Relaxed point defects in LiTlZn4Mg2S8 (Pmn21)

Each is one defect in a periodic cell, named by the atoms that it adds and removes. Nearby atoms may have rearranged, and its site needn't be the most stable one. Unless it was free, the lattice is the bulk crystal's, which may come from another functional.

One S vacancy (Li4Mg8S31Tl4Zn16, charge +2), loosely relaxed in r2SCAN+rVV10:
63
Lattice="-7.7701 0 6.3808 -7.7701 0 -6.3808 0 -13.582 0" pbc="T T T"
Mg -7.768 -5.652 -6.372
S -9.712 -9.101 -4.077
S -5.828 -9.099 -4.076
S -9.849 -2.373 -4.081
S -5.684 -2.376 -4.087
S -7.77 -12.245 -3.976
S -7.77 -5.605 -3.924
Tl -7.768 -1.092 -3.84
Zn -9.774 -11.229 -3.196
Zn -5.767 -11.228 -3.197
Mg -7.771 -7.948 -3.205
Zn -9.712 -4.545 -3.219
Zn -5.824 -4.547 -3.222
Li -11.637 -1.107 -3.182
Li -3.902 -1.105 -3.181
S -13.718 -11.208 -0.878
S -9.63 -11.229 -0.884
S -5.916 -11.224 -0.884
S -1.823 -11.211 -0.879
S -13.578 -4.508 -0.855
S -9.704 -4.46 -0.869
S -5.835 -4.461 -0.872
S -1.958 -4.508 -0.851
S -11.651 -8.006 -0.782
S -3.888 -8.004 -0.782
S -7.769 -7.949 -0.765
S -11.679 -1.184 -0.812
S -3.858 -1.184 -0.811
Zn -13.576 -2.351 -0.078
Zn -1.962 -2.35 -0.072
Tl -11.689 -12.326 0.049
Zn -9.7 -9.053 -0.027
Zn -13.611 -9.046 -0.024
Zn -5.838 -9.05 -0.024
Zn -1.929 -9.048 -0.026
Mg -11.644 -5.716 -0.028
Mg -3.894 -5.714 -0.027
Mg -7.769 -5.642 0.028
Tl -3.855 -12.323 0.05
Li -7.771 -12.208 0.076
Zn -10.228 -2.555 0.199
Zn -5.309 -2.557 0.199
S -9.71 -9.11 2.299
S -5.831 -9.108 2.302
S -7.77 -12.31 2.405
S -11.649 -5.609 2.421
S -3.886 -5.609 2.421
S -9.823 -2.374 2.406
S -5.72 -2.374 2.405
S -7.769 -5.623 2.451
S -11.648 -12.412 2.56
S -3.893 -12.413 2.563
Zn -9.734 -11.239 3.186
Zn -5.806 -11.239 3.187
Mg -11.65 -7.95 3.16
Mg -7.771 -7.957 3.176
Mg -3.889 -7.95 3.16
Zn -9.701 -4.577 3.211
Zn -5.835 -4.577 3.208
Tl -7.77 -1.099 3.168
S -7.77 -7.956 5.615
S -7.769 -1.193 5.757
Li -7.769 -12.41 6.362

One S vacancy (Li4Mg8S31Tl4Zn16, charge -2), loosely relaxed in r2SCAN+rVV10:
63
Lattice="-7.7701 0 6.3808 -7.7701 0 -6.3808 0 -13.582 0" pbc="T T T"
Li -7.769 -12.385 -6.213
S -9.694 -9.105 -4.098
S -5.849 -9.127 -4.1
S -7.762 -5.634 -4.006
S -7.77 -12.431 -3.863
S -9.729 -2.333 -3.915
S -5.835 -2.329 -3.894
Zn -9.64 -11.295 -3.254
Zn -5.888 -11.316 -3.25
Zn -9.725 -4.495 -3.326
Zn -5.805 -4.49 -3.304
Mg -3.938 -7.975 -3.217
Mg -11.603 -7.942 -3.215
Mg -7.764 -7.934 -3.244
Tl -7.788 -1.224 -2.275
S -9.709 -4.599 -0.965
S -13.757 -11.198 -0.924
S -9.664 -11.206 -0.915
S -5.861 -11.207 -0.905
S -1.804 -11.209 -0.918
S -5.81 -4.558 -0.935
S -13.571 -4.418 -0.875
S -1.953 -4.409 -0.878
S -11.824 -1.242 -0.917
S -3.691 -1.216 -0.893
S -11.655 -7.992 -0.783
S -7.763 -7.955 -0.785
S -3.877 -7.993 -0.785
Li -7.769 -12.331 -0.133
Zn -13.614 -9.068 -0.055
Zn -1.92 -9.067 -0.05
Tl -11.713 -12.428 0.004
Tl -3.831 -12.42 0.014
Zn -9.699 -9.078 -0.015
Zn -5.831 -9.067 -0.011
Mg -11.686 -5.683 -0.032
Mg -3.84 -5.68 -0.047
Mg -7.757 -5.628 0.032
Zn -10.315 -2.638 0
Zn -5.193 -2.605 0.057
Zn -13.705 -2.263 0.2
Zn -1.782 -2.248 0.189
S -7.754 -12.001 2.124
S -10.018 -2.51 2.15
S -5.638 -2.422 2.187
S -9.744 -9.025 2.308
S -5.785 -9.012 2.309
S -11.683 -5.703 2.404
S -3.875 -5.67 2.388
S -3.89 -12.366 2.54
S -7.763 -5.597 2.456
S -11.638 -12.381 2.564
Zn -9.649 -11.24 3.106
Zn -5.871 -11.226 3.108
Mg -7.768 -7.922 3.143
Zn -9.759 -4.517 3.143
Zn -5.782 -4.468 3.144
Li -11.681 -1.173 3.093
Li -3.881 -1.165 3.075
Tl -7.87 -1.033 3.256
S -7.771 -7.925 5.587
S -7.739 -1.049 6.057
Mg -7.765 -5.577 6.314

One S vacancy (Li4Mg8S31Tl4Zn16, charge +1, atomic moments summing to 0.7 μB), relaxed in r2SCAN+rVV10:
63
Lattice="-7.7701 0 6.3808 -7.7701 0 -6.3808 0 -13.582 0" pbc="T T T"
Li -7.769 -12.358 -6.315
S -9.707 -9.094 -4.079
S -5.833 -9.093 -4.077
S -7.771 -5.605 -3.952
S -9.91 -2.401 -4.018
S -5.644 -2.398 -4.013
Tl -7.779 -1.114 -3.956
S -7.768 -12.213 -3.9
Zn -9.77 -11.221 -3.186
Zn -5.767 -11.221 -3.185
Mg -7.77 -7.935 -3.21
Zn -9.726 -4.567 -3.228
Zn -5.816 -4.567 -3.227
S -13.725 -11.208 -0.891
S -9.651 -11.216 -0.875
S -5.889 -11.213 -0.874
S -1.815 -11.21 -0.892
S -13.575 -4.493 -0.872
S -9.711 -4.506 -0.886
S -5.827 -4.507 -0.886
S -1.964 -4.495 -0.87
S -11.653 -8.01 -0.778
S -3.885 -8.01 -0.78
S -7.769 -7.948 -0.766
S -11.722 -1.183 -0.839
S -3.816 -1.183 -0.848
Tl -11.699 -12.344 0.048
Tl -3.843 -12.347 0.045
Li -7.769 -12.214 0.022
Zn -13.61 -9.057 -0.027
Zn -9.7 -9.05 -0.014
Zn -1.928 -9.059 -0.029
Zn -5.837 -9.049 -0.012
Mg -11.661 -5.719 -0.029
Mg -3.878 -5.721 -0.027
Mg -7.769 -5.641 0.045
Zn -13.57 -2.362 0.009
Zn -1.971 -2.362 0.003
Zn -10.277 -2.587 0.144
Zn -5.256 -2.588 0.141
S -7.769 -12.229 2.322
S -9.713 -9.08 2.307
S -5.827 -9.08 2.308
S -9.862 -2.405 2.306
S -5.669 -2.401 2.305
S -11.654 -5.646 2.413
S -3.886 -5.649 2.415
S -7.769 -5.613 2.464
S -11.642 -12.391 2.562
S -3.896 -12.391 2.562
Zn -9.691 -11.235 3.155
Zn -5.847 -11.235 3.155
Mg -11.659 -7.958 3.167
Mg -3.88 -7.96 3.169
Mg -7.77 -7.941 3.178
Zn -9.726 -4.538 3.172
Zn -5.812 -4.535 3.17
Li -11.622 -1.105 3.164
Li -3.917 -1.1 3.174
Tl -7.766 -1.088 3.307
S -7.769 -7.956 5.617
S -7.77 -1.163 6.05
Mg -7.769 -5.638 6.361

One S vacancy (Li4Mg8S31Tl4Zn16, charge -1, atomic moments summing to 0.7 μB), loosely relaxed in r2SCAN+rVV10:
63
Lattice="-7.7701 0 6.3808 -7.7701 0 -6.3808 0 -13.582 0" pbc="T T T"
Li -7.769 -12.405 -6.234
S -9.698 -9.123 -4.096
S -5.84 -9.127 -4.095
S -7.766 -5.632 -3.98
S -9.717 -2.33 -3.971
S -5.84 -2.322 -3.964
S -7.768 -12.448 -3.883
Zn -9.639 -11.31 -3.259
Zn -5.894 -11.314 -3.257
Zn -9.724 -4.483 -3.314
Zn -5.81 -4.476 -3.309
Mg -7.767 -7.943 -3.243
Tl -7.786 -1.226 -2.251
S -13.737 -11.216 -0.909
S -9.656 -11.212 -0.907
S -5.883 -11.211 -0.906
S -1.805 -11.216 -0.911
S -9.721 -4.535 -0.937
S -5.813 -4.526 -0.931
S -13.58 -4.424 -0.873
S -1.95 -4.427 -0.874
S -11.786 -1.21 -0.873
S -3.744 -1.207 -0.875
S -11.66 -7.993 -0.791
S -3.877 -7.993 -0.79
S -7.767 -7.95 -0.783
Li -7.771 -12.334 -0.087
Tl -11.696 -12.397 0.02
Tl -3.845 -12.395 0.011
Zn -13.613 -9.071 -0.047
Zn -9.704 -9.064 -0.034
Zn -5.831 -9.064 -0.03
Zn -1.922 -9.071 -0.047
Mg -11.682 -5.682 -0.044
Mg -3.853 -5.681 -0.048
Mg -7.766 -5.62 0.012
Zn -10.247 -2.567 0.042
Zn -5.273 -2.564 0.062
Zn -13.691 -2.273 0.14
Zn -1.839 -2.274 0.136
S -7.767 -12.143 2.227
S -9.922 -2.424 2.218
S -5.652 -2.403 2.23
S -9.722 -9.06 2.293
S -5.814 -9.058 2.297
S -11.66 -5.657 2.399
S -7.768 -5.593 2.442
S -3.883 -5.65 2.395
S -11.647 -12.386 2.536
S -3.888 -12.383 2.538
Zn -9.689 -11.242 3.125
Zn -5.846 -11.243 3.127
Mg -11.684 -7.962 3.149
Mg -3.854 -7.955 3.149
Mg -7.769 -7.921 3.149
Li -11.708 -1.164 3.097
Li -3.845 -1.163 3.097
Zn -9.741 -4.504 3.157
Zn -5.797 -4.492 3.158
Tl -7.799 -1.069 3.235
S -7.767 -7.937 5.593
S -7.765 -1.09 5.901
Mg -7.765 -5.597 6.339

One Li vacancy (Li3Mg8S32Tl4Zn16, charge -1), loosely relaxed in r2SCAN+rVV10:
63
Lattice="-7.7701 0 6.3808 -7.7701 0 -6.3808 0 -13.582 0" pbc="T T T"
S -7.771 -12.312 -4.064
S -9.714 -9.115 -4.072
S -5.827 -9.113 -4.069
S -9.804 -2.36 -4.059
S -5.737 -2.361 -4.061
S -7.771 -5.622 -3.95
Zn -9.677 -11.298 -3.206
Zn -5.865 -11.298 -3.206
Mg -7.771 -7.957 -3.223
Zn -9.707 -4.507 -3.206
Zn -5.833 -4.508 -3.209
Tl -7.773 -1.075 -3.216
Li -3.886 -1.131 -3.192
S -9.627 -11.239 -0.869
S -5.915 -11.237 -0.868
S -13.597 -4.465 -0.875
S -9.72 -4.471 -0.865
S -5.819 -4.47 -0.867
S -1.943 -4.466 -0.872
S -13.805 -11.265 -0.849
S -1.737 -11.268 -0.85
S -11.662 -7.98 -0.763
S -7.77 -7.967 -0.768
S -3.877 -7.982 -0.763
S -11.664 -1.242 -0.79
S -3.875 -1.245 -0.789
S -7.769 -1.185 -0.651
Li -7.769 -12.456 0
Tl -11.743 -12.384 -0.008
Tl -3.803 -12.386 -0.006
Zn -13.609 -9.12 -0.041
Zn -9.714 -9.086 -0.027
Zn -5.826 -9.084 -0.024
Zn -1.93 -9.122 -0.043
Mg -3.877 -5.65 -0.02
Mg -11.663 -5.649 -0.021
Mg -7.769 -5.634 -0.023
Zn -13.637 -2.28 -0.019
Zn -9.722 -2.288 -0.005
Zn -5.818 -2.289 -0.005
Zn -1.901 -2.28 -0.018
S -9.709 -9.115 2.314
S -5.833 -9.113 2.316
S -9.797 -2.354 2.326
S -5.747 -2.351 2.326
S -7.769 -12.327 2.376
S -11.656 -5.621 2.431
S -7.77 -5.618 2.424
S -3.882 -5.623 2.431
S -11.656 -12.394 2.55
S -3.886 -12.395 2.548
Zn -9.707 -11.283 3.224
Zn -5.832 -11.281 3.225
Mg -11.656 -7.961 3.17
Mg -3.884 -7.962 3.17
Mg -7.771 -7.946 3.172
Zn -9.71 -4.509 3.17
Zn -5.828 -4.508 3.167
Li -3.884 -1.13 3.189
Tl -7.773 -1.124 3.28
S -7.77 -7.955 5.615
S -7.768 -1.104 5.774
Mg -7.77 -5.631 6.361

One Mg vacancy (Li4Mg7S32Tl4Zn16, charge -2), relaxed in r2SCAN+rVV10:
63
Lattice="-7.7701 0 6.3808 -7.7701 0 -6.3808 0 -13.582 0" pbc="T T T"
Li -7.77 -12.431 -6.375
S -9.718 -9.11 -4.065
S -5.824 -9.108 -4.063
S -9.827 -2.371 -4.062
S -5.71 -2.368 -4.064
S -7.77 -12.335 -3.97
S -7.767 -5.606 -3.995
Mg -7.772 -7.865 -3.27
Zn -9.711 -11.256 -3.193
Zn -5.83 -11.254 -3.192
Zn -9.64 -4.574 -3.225
Zn -5.891 -4.573 -3.229
Tl -7.769 -1.207 -3.22
Li -11.655 -1.144 -3.179
Li -3.88 -1.144 -3.18
S -13.689 -11.208 -0.86
S -9.623 -11.221 -0.855
S -5.918 -11.22 -0.855
S -1.853 -11.21 -0.86
S -13.712 -4.528 -0.862
S -9.742 -4.487 -0.868
S -5.793 -4.487 -0.87
S -1.822 -4.53 -0.858
S -11.658 -7.961 -0.766
S -7.77 -7.98 -0.793
S -3.884 -7.961 -0.767
S -11.662 -1.277 -0.783
S -3.866 -1.277 -0.784
S -7.765 -1.188 -0.654
Mg -7.767 -5.636 -0.054
Tl -11.673 -12.455 -0.002
Li -7.77 -12.454 0.001
Tl -3.87 -12.455 -0.001
Zn -13.67 -8.998 -0.046
Zn -9.722 -9.038 -0.019
Zn -5.819 -9.038 -0.018
Zn -1.873 -8.999 -0.048
Mg -11.76 -5.6 -0.041
Mg -3.775 -5.6 -0.042
Zn -13.624 -2.432 -0.039
Zn -1.906 -2.433 -0.038
Zn -9.706 -2.337 -0.007
Zn -5.823 -2.337 -0.012
S -9.698 -9.09 2.322
S -5.845 -9.089 2.323
S -9.806 -2.362 2.323
S -5.73 -2.359 2.319
S -7.77 -12.333 2.402
S -11.649 -5.601 2.42
S -7.766 -5.604 2.373
S -3.882 -5.601 2.418
S -11.652 -12.397 2.56
S -3.891 -12.397 2.561
Zn -9.705 -11.25 3.189
Zn -5.836 -11.249 3.189
Mg -11.658 -7.916 3.164
Mg -3.884 -7.916 3.165
Tl -7.769 -1.185 3.227
Mg -7.771 -7.88 3.252
Zn -9.698 -4.533 3.256
Zn -5.828 -4.529 3.252
S -7.771 -7.906 5.644
S -7.765 -1.16 5.76

One Mg vacancy (Li4Mg7S32Tl4Zn16, charge -1, atomic moments summing to 0.7 μB), relaxed in r2SCAN+rVV10:
63
Lattice="-7.7701 0 6.3808 -7.7701 0 -6.3808 0 -13.582 0" pbc="T T T"
Li -7.771 -12.42 -6.365
S -9.72 -9.116 -4.062
S -5.818 -9.116 -4.06
S -9.823 -2.366 -4.067
S -5.716 -2.363 -4.067
S -7.77 -12.331 -3.966
S -7.76 -5.597 -3.959
Mg -7.769 -7.896 -3.264
Zn -9.716 -11.263 -3.187
Zn -5.824 -11.263 -3.186
Zn -9.668 -4.551 -3.229
Zn -5.859 -4.549 -3.222
Tl -7.771 -1.185 -3.214
Li -3.878 -1.142 -3.186
S -13.697 -11.212 -0.865
S -9.626 -11.227 -0.854
S -5.914 -11.224 -0.852
S -1.846 -11.214 -0.868
S -13.732 -4.483 -0.878
S -9.773 -4.496 -0.877
S -5.759 -4.494 -0.871
S -1.783 -4.498 -0.875
S -11.665 -7.977 -0.758
S -7.769 -7.982 -0.79
S -3.872 -7.973 -0.756
S -11.673 -1.276 -0.791
S -3.862 -1.276 -0.789
S -7.768 -1.202 -0.654
Mg -7.767 -5.637 -0.078
Li -7.769 -12.459 -0.006
Tl -11.678 -12.442 0.005
Tl -3.865 -12.444 0.005
Zn -13.668 -9.02 -0.033
Zn -9.716 -9.047 -0.011
Zn -5.82 -9.044 -0.01
Zn -1.871 -9.022 -0.036
Mg -11.775 -5.643 -0.021
Mg -3.75 -5.636 -0.024
Zn -13.637 -2.364 -0.029
Zn -1.899 -2.382 -0.033
Zn -9.714 -2.337 -0.018
Zn -5.819 -2.335 -0.018
S -9.694 -9.094 2.328
S -5.848 -9.092 2.33
S -9.806 -2.365 2.315
S -5.736 -2.364 2.316
S -7.77 -12.329 2.39
S -11.642 -5.606 2.434
S -7.772 -5.617 2.363
S -3.894 -5.603 2.436
S -11.65 -12.404 2.559
S -3.891 -12.403 2.56
Zn -9.706 -11.257 3.183
Zn -5.834 -11.255 3.184
Mg -11.653 -7.936 3.177
Mg -3.886 -7.936 3.175
Zn -9.683 -4.527 3.215
Zn -5.864 -4.531 3.203
Tl -7.773 -1.159 3.203
Li -3.89 -1.143 3.193
Mg -7.771 -7.897 3.262
S -7.768 -7.893 5.669
S -7.771 -1.138 5.745

One Zn vacancy (Li4Mg8S32Tl4Zn15, charge -2), loosely relaxed in r2SCAN+rVV10:
63
Lattice="-7.7701 0 6.3808 -7.7701 0 -6.3808 0 -13.582 0" pbc="T T T"
Li -7.76 -12.427 -6.311
S -5.838 -9.156 -4.079
S -9.723 -9.117 -4.075
S -7.722 -12.268 -3.961
S -9.808 -2.381 -4.041
S -5.761 -2.367 -4.044
S -7.783 -5.645 -3.936
Zn -9.678 -11.334 -3.244
Mg -7.715 -8.02 -3.238
Mg -3.952 -8.035 -3.232
Zn -9.705 -4.526 -3.2
Zn -5.841 -4.525 -3.217
Tl -7.792 -0.999 -3.233
S -5.937 -11.203 -0.966
S -13.679 -11.215 -0.871
S -9.636 -11.232 -0.889
S -1.826 -11.24 -0.871
S -13.598 -4.475 -0.863
S -9.724 -4.474 -0.858
S -5.827 -4.473 -0.869
S -1.94 -4.469 -0.861
S -11.651 -7.962 -0.774
S -7.768 -7.957 -0.768
S -3.89 -7.97 -0.764
S -11.664 -1.22 -0.792
S -3.878 -1.236 -0.784
S -7.779 -1.186 -0.646
Li -7.724 -12.403 -0.035
Tl -3.994 -12.325 -0.038
Zn -5.838 -9.151 -0.032
Zn -9.706 -9.085 -0.039
Zn -1.946 -9.084 -0.036
Mg -11.659 -5.661 -0.001
Mg -3.885 -5.66 -0.031
Mg -7.772 -5.646 -0.024
Mg -0.002 -5.649 -0.002
Zn -13.575 -2.292 0.008
Zn -9.733 -2.282 -0.018
Zn -5.821 -2.285 -0.026
Zn -1.96 -2.289 0.014
Zn -13.607 -9.057 0.053
Tl -11.653 -12.369 0.174
S -9.707 -9.119 2.303
S -5.826 -9.105 2.321
S -9.81 -2.378 2.325
S -5.747 -2.364 2.322
S -7.732 -12.308 2.383
S -11.654 -5.643 2.447
S -7.77 -5.623 2.429
S -3.89 -5.623 2.425
S -3.882 -12.422 2.53
S -11.639 -12.415 2.604
Zn -9.735 -11.323 3.168
Zn -5.782 -11.277 3.205
Mg -7.78 -7.963 3.162
Mg -3.879 -7.963 3.171
Zn -9.718 -4.53 3.177
Zn -5.831 -4.517 3.176
Li -11.656 -1.11 3.183
Tl -7.788 -1.111 3.192
Li -3.886 -1.136 3.192
S -7.78 -7.952 5.599
S -7.769 -1.182 5.743

One Zn vacancy (Li4Mg8S32Tl4Zn15, charge -1, atomic moments summing to 0.7 μB), relaxed in r2SCAN+rVV10:
63
Lattice="-7.7701 0 6.3808 -7.7701 0 -6.3808 0 -13.582 0" pbc="T T T"
Li -7.733 -12.411 -6.296
S -5.831 -9.193 -4.078
S -9.725 -9.119 -4.082
S -9.812 -2.368 -4.038
S -5.761 -2.358 -4.041
S -7.713 -12.259 -3.887
S -7.778 -5.643 -3.947
Mg -7.718 -8.016 -3.26
Zn -9.699 -11.312 -3.227
Zn -9.703 -4.528 -3.204
Zn -5.842 -4.524 -3.217
Li -11.655 -1.132 -3.165
Li -3.902 -1.107 -3.18
Tl -7.794 -1.044 -3.201
S -5.955 -11.269 -0.921
S -13.688 -11.194 -0.873
S -9.657 -11.236 -0.877
S -1.811 -11.246 -0.862
S -13.601 -4.459 -0.867
S -9.724 -4.469 -0.863
S -5.828 -4.477 -0.873
S -1.941 -4.467 -0.865
S -11.652 -7.959 -0.787
S -7.768 -7.971 -0.79
S -3.878 -7.984 -0.791
S -3.884 -1.257 -0.78
S -11.666 -1.196 -0.757
S -7.781 -1.203 -0.631
Zn -5.822 -9.119 -0.094
Li -7.793 -12.46 -0.038
Tl -3.928 -12.389 -0.039
Zn -9.71 -9.075 -0.045
Zn -1.935 -9.079 -0.038
Mg -3.886 -5.663 -0.039
Mg -11.663 -5.649 -0.014
Mg -7.774 -5.649 -0.034
Zn -13.588 -2.29 0.013
Zn -9.738 -2.295 -0.004
Zn -5.827 -2.308 -0.008
Zn -1.949 -2.298 0.015
Zn -13.601 -9.024 0.051
Tl -11.693 -12.358 0.166
S -9.696 -9.112 2.295
S -5.822 -9.128 2.268
S -9.818 -2.363 2.337
S -5.738 -2.355 2.335
S -7.73 -12.316 2.381
S -11.661 -5.636 2.435
S -7.772 -5.612 2.419
S -3.889 -5.617 2.416
S -3.885 -12.418 2.526
S -11.632 -12.375 2.639
Mg -11.711 -8.021 3.121
Mg -7.763 -7.951 3.141
Zn -9.7 -11.291 3.169
Zn -5.788 -11.27 3.198
Mg -3.886 -7.955 3.153
Zn -9.723 -4.529 3.175
Zn -5.831 -4.518 3.173
Tl -7.782 -1.133 3.207
S -7.774 -7.956 5.585
S -7.773 -1.156 5.764
Mg -7.77 -5.643 6.368

One Tl vacancy (Li4Mg8S32Tl3Zn16, charge -3), relaxed in r2SCAN+rVV10:
63
Lattice="-7.7701 0 6.3808 -7.7701 0 -6.3808 0 -13.582 0" pbc="T T T"
Mg -7.77 -5.601 -6.365
Li -7.768 -12.483 -6.268
S -9.718 -9.114 -4.05
S -5.822 -9.111 -4.048
S -9.627 -2.287 -4.028
S -5.901 -2.288 -4.033
S -7.769 -12.483 -3.937
S -7.77 -5.649 -3.938
Zn -9.572 -11.363 -3.257
Zn -5.965 -11.361 -3.259
Zn -9.691 -4.367 -3.264
Zn -5.85 -4.367 -3.268
Mg -7.771 -7.946 -3.211
Mg -3.893 -7.939 -3.197
Li -11.496 -1.175 -3.23
Li -4.04 -1.17 -3.227
S -13.698 -11.226 -0.86
S -9.632 -11.203 -0.874
S -5.91 -11.2 -0.874
S -1.843 -11.229 -0.861
S -13.605 -4.473 -0.886
S -9.733 -4.477 -0.884
S -5.808 -4.476 -0.889
S -1.935 -4.47 -0.883
S -11.668 -1.281 -0.812
S -3.868 -1.282 -0.809
S -11.666 -7.952 -0.746
S -7.769 -7.957 -0.747
S -3.873 -7.952 -0.745
S -7.769 -1.162 -0.698
Li -7.769 -12.52 -0.062
Mg -7.769 -5.588 -0.056
Zn -9.611 -2.246 -0.054
Zn -5.928 -2.248 -0.054
Tl -11.638 -12.496 0
Tl -3.907 -12.493 0.001
Zn -13.602 -9.079 0
Zn -9.723 -9.074 -0.014
Zn -5.815 -9.072 -0.01
Zn -1.936 -9.082 -0.001
Mg -11.661 -5.602 -0.005
Mg -3.879 -5.602 -0.008
Zn -13.613 -2.298 0.122
Zn -1.92 -2.295 0.127
S -9.706 -9.096 2.335
S -5.834 -9.094 2.339
S -9.871 -2.346 2.306
S -5.671 -2.347 2.306
S -7.769 -12.317 2.369
S -11.664 -5.631 2.436
S -7.771 -5.581 2.408
S -3.875 -5.629 2.434
S -11.655 -12.379 2.549
S -3.883 -12.379 2.551
Tl -7.771 -1.21 3.139
Zn -9.699 -11.297 3.187
Zn -5.839 -11.297 3.187
Mg -7.772 -7.896 3.166
Mg -3.874 -7.937 3.182
Zn -9.742 -4.481 3.162
Zn -5.799 -4.482 3.16
S -7.77 -7.95 5.619
S -7.765 -1.187 5.665

One Tl vacancy (Li4Mg8S32Tl3Zn16, charge -2, atomic moments summing to 0.6 μB), loosely relaxed in r2SCAN+rVV10:
63
Lattice="-7.7701 0 6.3808 -7.7701 0 -6.3808 0 -13.582 0" pbc="T T T"
Li -7.77 -12.463 -6.24
S -9.726 -9.12 -4.054
S -5.816 -9.12 -4.053
S -9.392 -2.324 -4.055
S -6.136 -2.325 -4.057
S -7.767 -5.697 -3.957
S -7.771 -12.489 -3.906
Zn -9.582 -11.353 -3.251
Zn -5.96 -11.353 -3.25
Zn -9.639 -4.435 -3.252
Zn -5.89 -4.437 -3.254
Mg -7.771 -7.995 -3.198
Mg -11.635 -7.916 -3.205
Mg -3.906 -7.919 -3.204
Li -11.383 -1.173 -3.196
Li -4.154 -1.173 -3.189
S -13.704 -11.232 -0.854
S -9.633 -11.203 -0.87
S -5.911 -11.199 -0.868
S -1.839 -11.233 -0.856
S -13.61 -4.469 -0.879
S -9.726 -4.465 -0.889
S -5.811 -4.465 -0.891
S -1.929 -4.467 -0.877
S -11.667 -7.948 -0.754
S -3.873 -7.948 -0.753
S -11.676 -1.291 -0.762
S -3.859 -1.288 -0.761
S -7.77 -7.962 -0.74
S -7.766 -1.169 -0.683
Li -7.77 -12.505 -0.082
Mg -7.768 -5.598 -0.057
Tl -11.638 -12.463 0.011
Tl -3.907 -12.46 0.012
Zn -13.601 -9.079 -0.005
Zn -9.729 -9.071 -0.008
Zn -5.812 -9.068 -0.005
Zn -1.939 -9.081 -0.006
Mg -11.658 -5.609 -0.024
Mg -3.88 -5.609 -0.023
Zn -9.612 -2.256 -0.032
Zn -5.922 -2.256 -0.029
Zn -13.665 -2.288 0.052
Zn -1.874 -2.287 0.057
S -9.722 -9.09 2.337
S -5.82 -9.088 2.34
S -9.906 -2.335 2.326
S -5.633 -2.334 2.328
S -7.771 -12.279 2.358
S -11.682 -5.584 2.426
S -7.769 -5.579 2.407
S -3.851 -5.58 2.427
S -11.668 -12.402 2.559
S -3.875 -12.4 2.559
Tl -7.77 -1.157 3.072
Zn -9.72 -11.289 3.194
Zn -5.822 -11.288 3.195
Mg -7.772 -7.909 3.158
Zn -9.727 -4.475 3.165
Zn -5.809 -4.475 3.163
S -7.77 -7.968 5.607
S -7.769 -1.143 5.62
Mg -7.769 -5.637 6.371

One interstitial S atom (Li4Mg8S33Tl4Zn16, charge -2), loosely relaxed in r2SCAN+rVV10:
65
Lattice="-7.7701 0 6.3808 -7.7701 0 -6.3808 0 -13.582 0" pbc="T T T"
Mg -7.737 -5.638 -6.332
S -7.509 -11.237 -4.531
S -8.962 -12.693 -4.391
S -5.503 -2.563 -4.223
S -5.652 -8.984 -4.072
S -9.917 -9.082 -4.049
S -9.426 -2.344 -3.986
S -7.735 -5.759 -3.912
Mg -7.791 -8.142 -3.292
Zn -5.8 -4.569 -3.268
Zn -10.252 -11.233 -3.183
Zn -5.697 -11.245 -3.164
Zn -9.607 -4.448 -3.238
Li -11.369 -1.218 -3.247
Li -3.895 -1.22 -3.157
Tl -7.059 -0.602 -2.916
S -13.64 -11.121 -1.01
S -1.937 -11.147 -0.985
S -9.669 -11.208 -0.94
S -5.893 -11.204 -0.87
S -13.575 -4.546 -0.899
S -9.685 -4.478 -0.871
S -5.792 -4.471 -0.903
S -11.562 -1.275 -0.852
S -7.785 -7.983 -0.833
S -11.663 -7.904 -0.779
S -1.869 -4.448 -0.828
S -3.885 -7.914 -0.745
S -3.773 -1.293 -0.747
S -7.708 -1.212 -0.192
Tl -11.72 -12.478 -0.063
Zn -9.739 -9.049 -0.087
Zn -5.838 -9.04 -0.071
Mg -7.736 -5.642 -0.071
Zn -13.537 -2.337 -0.075
Li -7.788 -12.44 -0.047
Zn -1.981 -9.069 0.012
Zn -13.574 -9.034 -0.014
Mg -11.613 -5.596 0.029
Mg -3.842 -5.579 -0.031
Tl -3.818 -12.485 0.067
Zn -9.668 -2.335 0.061
Zn -5.733 -2.336 0.07
Zn -1.749 -2.258 0.121
S -7.923 -12.259 2.339
S -9.684 -9.075 2.25
S -5.887 -8.999 2.269
S -7.734 -5.59 2.392
S -3.815 -5.559 2.4
S -9.803 -2.369 2.402
S -5.543 -2.404 2.398
S -11.651 -12.472 2.483
S -4.328 -12.504 2.546
S -11.536 -5.637 2.457
Tl -7.669 -1.162 2.995
Zn -9.821 -11.231 3.104
Zn -6.069 -11.15 3.077
Mg -11.538 -7.889 3.218
Mg -7.805 -7.882 3.189
Mg -3.976 -7.825 3.178
Zn -9.649 -4.49 3.228
Zn -5.777 -4.545 3.169
S -7.792 -7.968 5.642
S -7.643 -1.153 5.6
Li -7.77 -12.386 6.147
